Relaxed point defects in Ta3W (Immm)

Each is one defect in a periodic cell, named by the atoms that it adds and removes. Nearby atoms may have rearranged, and its site needn't be the most stable one. Unless it was free, the lattice is the bulk crystal's, which may come from another functional.

Hf in place of one Ta atom (HfTa35W12), relaxed in r2SCAN:
48
Lattice="-9.7727 0 0 -3.2576 -9.2449 0 0 -4.6225 9.2633" pbc="T T T"
Hf -13.025 -9.242 0.002
Ta -9.761 -9.243 0.001
Ta -6.515 -9.24 0.003
W -11.378 -6.901 0.001
W -8.139 -6.931 0
W -4.899 -6.899 0.003
Ta -9.767 -4.627 0.002
Ta -6.511 -4.62 0.002
Ta -3.255 -4.613 0.002
W -8.12 -2.34 0
W -4.881 -2.308 0.003
W -1.643 -2.339 0.003
Ta -9.766 -6.932 2.235
Ta -6.512 -6.929 2.237
Ta -3.252 -6.931 2.233
Ta -9.767 -2.308 2.231
Ta -6.509 -2.31 2.236
Ta -3.253 -2.307 2.238
Ta -11.38 -9.243 2.431
Ta -8.139 -9.241 2.402
Ta -4.897 -9.241 2.432
Ta -8.14 -4.623 2.403
Ta -4.881 -4.616 2.409
Ta -1.624 -4.619 2.404
Ta -11.397 -11.553 4.633
Ta -8.138 -11.553 4.633
Ta -4.88 -11.553 4.633
W -9.765 -9.241 4.636
W -6.512 -9.242 4.637
W -3.253 -9.243 4.642
Ta -11.396 -6.93 4.634
Ta -8.138 -6.929 4.631
Ta -4.881 -6.933 4.637
W -9.767 -4.619 4.625
W -6.508 -4.62 4.63
W -3.255 -4.621 4.631
Ta -8.122 -4.62 6.835
Ta -1.64 -4.619 6.835
Ta -11.397 -9.242 6.863
Ta -8.138 -9.246 6.858
Ta -4.881 -9.239 6.864
Ta -4.881 -4.62 6.864
Ta -9.767 -11.554 7.029
Ta -6.511 -11.552 7.031
Ta -3.252 -11.553 7.036
Ta -9.767 -6.93 7.034
Ta -6.508 -6.933 7.03
Ta -3.254 -6.929 7.032

Hf in place of one W atom (HfTa36W11), relaxed in r2SCAN:
48
Lattice="-9.7727 0 0 -3.2576 -9.2449 0 0 -4.6225 9.2633" pbc="T T T"
Ta -6.514 -9.239 0.002
Hf -11.401 -6.934 0
W -8.155 -6.934 0.001
W -4.876 -6.933 -0.001
Ta -9.72 -4.569 0
Ta -3.306 -4.567 0
W -4.886 -2.311 0
W -1.633 -2.309 0.001
Ta -6.467 -0.056 0
Ta -0.052 -0.054 0
Ta -6.516 -6.932 2.238
Ta -9.772 -2.312 2.233
Ta -6.519 -2.31 2.237
Ta -3.256 -2.312 2.238
Ta -9.707 -6.934 2.29
Ta -3.323 -6.936 2.285
Ta -11.403 -9.225 2.386
Ta -8.14 -9.248 2.405
Ta -4.891 -9.246 2.404
Ta -8.139 -4.619 2.404
Ta -4.892 -4.62 2.404
Ta -1.628 -4.645 2.383
W -9.77 -9.242 4.634
W -6.515 -9.245 4.632
W -3.26 -9.248 4.629
Ta -8.137 -6.925 4.649
Ta -4.893 -6.934 4.643
Ta -1.629 -6.938 4.641
W -9.773 -4.622 4.632
W -6.515 -4.617 4.628
W -3.258 -4.627 4.636
Ta -8.144 -2.307 4.622
Ta -4.88 -2.311 4.62
Ta -1.636 -2.319 4.614
Ta -11.4 -9.265 6.877
Ta -8.139 -9.244 6.859
Ta -4.89 -9.242 6.858
Ta -8.145 -4.6 6.881
Ta -4.881 -4.625 6.859
Ta -1.634 -4.625 6.859
Ta -9.708 -11.554 6.978
Ta -6.514 -11.558 7.026
Ta -3.323 -11.556 6.973
Ta -9.774 -6.933 7.03
Ta -6.517 -6.933 7.025
Ta -3.254 -6.934 7.026
Ta -6.516 -9.251 9.261
W -8.14 -6.935 9.262
